Relaxed structures: ZrSe3 on HfNBr

In the stack, the two sheets are strained by up to about 3% to share a cell.

The stack (Br22Hf22N22Se36Zr12), relaxed in r2SCAN+rVV10:
114
Lattice="9.4148 0 0 0.494 13.1128 0 0 0 30.2987" pbc="T T F"
Br 4.032 0.794 6.995
Br 0.655 1.988 6.993
Br 6.691 3.179 6.994
Br 3.312 4.371 6.995
Br 9.348 5.563 6.995
Br 5.969 6.754 6.995
Br 2.59 7.947 6.993
Br 8.626 9.141 6.995
Br 5.247 10.331 6.994
Br 1.868 11.523 6.994
Br 7.904 12.716 6.994
Hf 0.001 -0.001 8.967
Hf 6.038 1.192 8.967
Hf 2.659 2.385 8.967
Hf 8.695 3.577 8.968
Hf 5.317 4.77 8.969
Hf 1.938 5.962 8.969
Hf 7.974 7.152 8.971
Hf 4.596 8.344 8.97
Hf 1.216 9.536 8.97
Hf 7.252 10.727 8.969
Hf 3.874 11.919 8.968
N 2.03 0.398 9.399
N 8.067 1.591 9.399
N 4.688 2.784 9.399
N 1.309 3.976 9.4
N 7.345 5.167 9.402
N 3.966 6.36 9.402
N 0.587 7.551 9.403
N 6.624 8.742 9.403
N 3.245 9.933 9.402
N 9.281 11.125 9.401
N 5.902 12.318 9.4
N 6.018 1.191 11.119
N 2.639 2.384 11.12
N 8.676 3.576 11.122
N 5.298 4.77 11.124
N 1.919 5.961 11.126
N 7.955 7.152 11.128
N 4.577 8.344 11.128
N 1.197 9.534 11.127
N 7.232 10.726 11.125
N 3.853 11.917 11.123
N 9.889 13.11 11.12
Hf 2.009 0.397 11.551
Hf 8.046 1.589 11.552
Hf 4.668 2.782 11.553
Hf 1.289 3.973 11.554
Hf 7.326 5.165 11.558
Hf 3.948 6.358 11.558
Hf 0.569 7.55 11.56
Hf 6.605 8.742 11.561
Hf 3.225 9.934 11.559
Hf 9.261 11.125 11.556
Hf 5.882 12.318 11.553
Br 4.014 0.802 13.516
Br 0.635 1.98 13.519
Br 6.677 3.176 13.528
Br 3.302 4.37 13.529
Br 9.337 5.552 13.536
Br 5.958 6.754 13.542
Br 2.574 7.947 13.543
Br 8.605 9.139 13.546
Br 5.226 10.341 13.542
Br 1.842 11.528 13.531
Br 7.882 12.722 13.523
Se 8.461 0.085 17.081
Se 4.015 0.359 17.092
Se 5.391 2.265 17.069
Se 0.965 2.556 17.084
Se 2.336 4.466 17.093
Se 7.324 4.744 17.051
Se 8.699 6.65 17.087
Se 4.261 6.924 17.056
Se 5.65 8.819 17.076
Se 1.21 9.116 17.051
Se 2.604 11.009 17.094
Se 7.57 11.297 17.057
Zr 6.235 0.219 18.708
Zr 3.178 2.409 18.714
Zr 9.532 4.595 18.711
Zr 6.476 6.773 18.705
Zr 3.423 8.958 18.707
Zr 9.784 11.146 18.706
Se 1.523 0.219 19.665
Se 7.882 2.405 19.662
Se 4.827 4.591 19.662
Se 1.77 6.777 19.664
Se 8.129 8.961 19.662
Se 5.075 11.146 19.663
Se 4.704 1.309 20.696
Se 1.645 3.496 20.697
Se 8.002 5.681 20.696
Se 4.95 7.865 20.694
Se 1.893 10.05 20.694
Se 8.251 12.235 20.695
Zr 6.353 3.494 21.649
Zr 6.6 10.05 21.649
Zr 9.408 1.309 21.651
Zr 3.298 5.681 21.65
Zr 9.655 7.866 21.651
Zr 3.545 12.238 21.65
Se 2.208 1.159 23.296
Se 7.185 1.445 23.278
Se 8.567 3.346 23.295
Se 4.128 3.629 23.273
Se 5.511 5.53 23.296
Se 1.074 5.815 23.274
Se 2.455 7.716 23.296
Se 7.432 8.002 23.278
Se 8.814 9.902 23.295
Se 4.375 10.185 23.273
Se 5.758 12.086 23.296
Se 1.321 12.371 23.273
